Relaxed crystal structures

MoSb2O8 (P21), relaxed in r2SCAN:
{"group": "P2_1", "cell": {"a": 9.733, "b": 4.921, "c": 5.433, "beta": 95.3}, "sites": [["Mo", "2a", 0.0098, 0.035, 0.7392], ["Sb", "2a", 0.3591, -0.0288, 0.8852], ["Sb", "2a", 0.6406, 0.945, 0.6159], ["O", "2a", 0.177, 0.8285, 0.8035], ["O", "2a", 0.8172, 0.107, 0.6965], ["O", "2a", 0.3144, 0.1226, 0.1896], ["O", "2a", 0.683, 0.7978, 0.3091], ["O", "2a", 0.4386, 0.7904, 0.591], ["O", "2a", 0.5616, 0.1281, 0.9101], ["O", "2a", 0.0489, 0.176, 0.4588], ["O", "2a", 0.9527, 0.7922, 0.0483]]}

MoSb2O8 (P2/c), relaxed in r2SCAN:
{"group": "P2/n", "cell": {"a": 5.198, "b": 5.198, "c": 12.407, "beta": 91.36}, "sites": [["Sb", "2a", 0, 0, 0], ["Sb", "2b", 0.5, 0.5, 0], ["Mo", "2e", 0.25, 0.2644, 0.25], ["O", "4g", 0.0529, 0.0709, 0.1652], ["O", "4g", 0.4387, 0.4567, 0.1653], ["O", "4g", 0.184, 0.314, 0.9637], ["O", "4g", 0.6812, 0.1812, 0]]}

MoSb2O8 (P-1), relaxed in r2SCAN:
{"group": "P-1", "cell": {"a": 5.13, "b": 5.13, "c": 12.209, "alpha": 88.74, "beta": 91.04, "gamma": 90}, "sites": [["Sb", "1a", 0, 0, 0], ["Sb", "1e", 0.5, 0.5, 0], ["Sb", "1f", 0.5, 0, 0.5], ["Sb", "1g", 0, 0.5, 0.5], ["Mo", "2i", 0.263, 0.2611, 0.25], ["O", "2i", 0.123, 1.0259, 0.1635], ["O", "2i", 0.39, 0.5089, 0.1634], ["O", "2i", 0.5105, 0.1252, 0.3365], ["O", "2i", 1.0276, 0.3924, 0.3366], ["O", "2i", 0.181, 0.3156, 0.9596], ["O", "2i", 0.6844, 0.1843, 0.0396], ["O", "2i", 0.3153, 0.3153, 0.5404], ["O", "2i", 0.8154, 0.1807, 0.5396]]}

Mo3Sb2O14 (P-1), relaxed in r2SCAN:
{"group": "P-1", "cell": {"a": 5.242, "b": 5.155, "c": 19.736, "alpha": 89.26, "beta": 90.52, "gamma": 89.92}, "sites": [["Sb", "1a", 0, 0, 0], ["Sb", "1e", 0.5, 0.5, 0], ["Sb", "1f", 0.5, 0, 0.5], ["Sb", "1g", 0, 0.5, 0.5], ["Mo", "2i", 0.2542, 0.2639, 0.1546], ["Mo", "2i", 0.5399, -0.0119, 0.3103], ["Mo", "2i", 0.0368, 0.53, 0.3126], ["O", "2i", 0.1044, 0.0326, 0.1021], ["O", "2i", 0.3979, 0.5018, 0.1018], ["O", "2i", 0.4825, 0.1158, 0.209], ["O", "2i", 0.033, 0.4129, 0.2079], ["O", "2i", 0.1862, 0.3124, 0.9768], ["O", "2i", 0.6869, 0.1865, 0.0203], ["O", "2i", 0.2903, 0.3126, 0.3221], ["O", "2i", 0.7913, 0.2095, 0.3164], ["O", "2i", 0.6973, 0.7045, 0.2824], ["O", "2i", 0.1935, 0.8189, 0.2862], ["O", "2i", 0.4895, 0.9106, 0.3965], ["O", "2i", 0.9752, 0.6012, 0.398], ["O", "2i", 0.3083, 0.3133, 0.4787], ["O", "2i", 0.8084, 0.1882, 0.4801]]}

MoSb2O8 (P21), relaxed in r2SCAN:
{"group": "P2_1", "cell": {"a": 10.196, "b": 4.818, "c": 5.349, "beta": 95.81}, "sites": [["Sb", "2a", -0.0199, 0.0018, 0.7428], ["Mo", "2a", 0.3463, -0.0092, 0.8859], ["Sb", "2a", 0.63, 1, 0.6222], ["O", "2a", 0.1964, 0.8411, 0.8097], ["O", "2a", 0.8001, 0.1538, 0.6843], ["O", "2a", 0.3226, 0.1654, 0.171], ["O", "2a", 0.6689, 0.7924, 0.3231], ["O", "2a", 0.4461, 0.8166, 0.5952], ["O", "2a", 0.5631, 0.1717, 0.9227], ["O", "2a", 0.0537, 0.1696, 0.4577], ["O", "2a", 0.9452, 0.8001, 0.0439]]}

Mo2Sb2O11 (P-1), relaxed in r2SCAN:
{"group": "P-1", "cell": {"a": 13.88, "b": 5.012, "c": 5.436, "alpha": 89.99, "beta": 104.22, "gamma": 100.49}, "sites": [["Sb", "2i", 0.3975, 0.9637, 0.5934], ["Sb", "2i", 0.3978, 0.4313, 0.0933], ["Mo", "2i", 0.1405, 0.8951, 0.3486], ["Mo", "2i", 0.1268, 0.3911, 0.8624], ["O", "2i", 0.2638, 0.7568, 0.4609], ["O", "2i", 0.2686, 0.525, 0.9597], ["O", "2i", 0.365, 0.0975, 0.8844], ["O", "2i", 0.366, 0.2696, 0.3864], ["O", "2i", 0.4546, 0.8091, 0.3232], ["O", "2i", 0.4547, 0.6464, 0.8235], ["O", "2i", 0.1659, 0.0513, 0.0786], ["O", "2i", 0.1011, 0.5157, 0.1337], ["O", "2i", 0.1005, 0.6334, 0.6421], ["O", "2i", 0.1646, 0.164, 0.5685], ["O", "2i", 0.9981, 0.8576, 0.2501]]}

Mo4Sb2O17 (P-1), relaxed in r2SCAN:
{"group": "P-1", "cell": {"a": 20.712, "b": 5.133, "c": 5.447, "alpha": 89.97, "beta": 98.53, "gamma": 97.19}, "sites": [["Sb", "2i", 0.4339, 0.9868, 0.6178], ["Sb", "2i", 0.4341, 0.444, 0.1175], ["Mo", "2i", 0.2662, 0.9606, 0.4458], ["Mo", "2i", 0.2577, 0.4599, 0.9618], ["Mo", "2i", 0.0833, 0.2138, 0.8251], ["Mo", "2i", 0.0915, 0.7185, 0.3108], ["O", "2i", 0.3468, 0.8072, 0.5221], ["O", "2i", 0.3502, 0.5582, 0.0199], ["O", "2i", 0.4129, 0.1222, 0.9176], ["O", "2i", 0.4134, 0.2919, 0.4188], ["O", "2i", 0.4703, 0.8185, 0.3366], ["O", "2i", 0.4704, 0.6524, 0.8365], ["O", "2i", 0.2811, 0.1159, 0.1716], ["O", "2i", 0.2419, 0.5936, 0.2366], ["O", "2i", 0.2418, 0.7002, 0.7469], ["O", "2i", 0.2809, 0.2174, 0.6603], ["O", "2i", 0.1734, 0.9357, 0.3879], ["O", "2i", 0.1762, 0.2418, 0.8832], ["O", "2i", 0.0691, 0.0656, 0.1027], ["O", "2i", 0.1052, 0.5837, 0.033], ["O", "2i", 0.1059, 0.4719, 0.5211], ["O", "2i", 0.0694, 0.9528, 0.6152], ["O", "2i", 0.0014, 0.3464, 0.7451]]}

MoSb2O8 (P-1), relaxed in r2SCAN:
{"group": "P-1", "cell": {"a": 10.024, "b": 4.842, "c": 5.367, "alpha": 90.27, "beta": 95.03, "gamma": 89.11}, "sites": [["Sb", "1a", 0, 0, 0], ["Sb", "1g", 0, 0.5, 0.5], ["Mo", "2i", 0.3512, 0.0075, 0.1236], ["Sb", "2i", 0.3631, 0.5099, 0.6306], ["O", "2i", 0.1998, 0.844, 0.0612], ["O", "2i", 0.1904, 0.6543, 0.5545], ["O", "2i", 0.3318, 0.1662, 0.4209], ["O", "2i", 0.3216, 0.3097, 0.9338], ["O", "2i", 0.4386, 0.8218, 0.8458], ["O", "2i", 0.4462, 0.6683, 0.3323], ["O", "2i", 0.0559, 0.182, 0.7082], ["O", "2i", 0.0575, 0.3114, 0.2042]]}

MoSb2O8 (P21), relaxed in r2SCANh:
{"group": "P2_1", "cell": {"a": 10.178, "b": 4.799, "c": 5.328, "beta": 95.82}, "sites": [["Sb", "2a", 0.9792, 0.0018, 0.7426], ["Mo", "2a", 0.3461, 0.9893, 0.8859], ["Sb", "2a", 0.6295, -0.0016, 0.6222], ["O", "2a", 0.197, 0.8402, 0.8099], ["O", "2a", 0.7995, 0.1508, 0.6841], ["O", "2a", 0.3229, 0.1645, 0.1704], ["O", "2a", 0.6681, 0.79, 0.3238], ["O", "2a", 0.4463, 0.8142, 0.5953], ["O", "2a", 0.5633, 0.1706, 0.9224], ["O", "2a", 0.0529, 0.1704, 0.4588], ["O", "2a", 0.9458, 0.7974, 0.0426]]}
